Relaxed structures: Ag3In with Ni on 5 of 15 Ag sites and Sb on 2 of 5 In sites

The cell and atoms relaxed within their starting symmetry. The learned potential PET-MAD chose the sites of any additives.

The crystal (Ag10In3Ni5Sb2), relaxed in r2SCAN:
{"group": "Cm", "cell": {"a": 16.878, "b": 5.722, "c": 7.033, "beta": 101.66}, "sites": [["Ag", "2a", 0.0969, 0, 0.4116], ["Ag", "2a", 0.2004, 0.5, 0.7794], ["Ag", "2a", 0.3209, 0, 0.1647], ["Ag", "2a", 0.4755, 0, 0.037], ["Ag", "4b", 0.0489, 0.245, 0.729], ["Ag", "4b", 0.1481, 0.2498, 0.0978], ["Ag", "4b", 0.2507, 0.2562, 0.4661], ["In", "2a", 0.0859, 0.5, 0.3978], ["In", "2a", 0.2128, 0, 0.7968], ["In", "2a", 0.4844, 0.5, 0.0261], ["Ni", "2a", 0.4042, 0.5, 0.6124], ["Ni", "4b", 0.3466, 0.2711, 0.8516], ["Ni", "4b", 0.4521, 0.2675, 0.355], ["Sb", "2a", 0.3275, 0.5, 0.1694], ["Sb", "2a", 0.3987, 0, 0.6058]]}
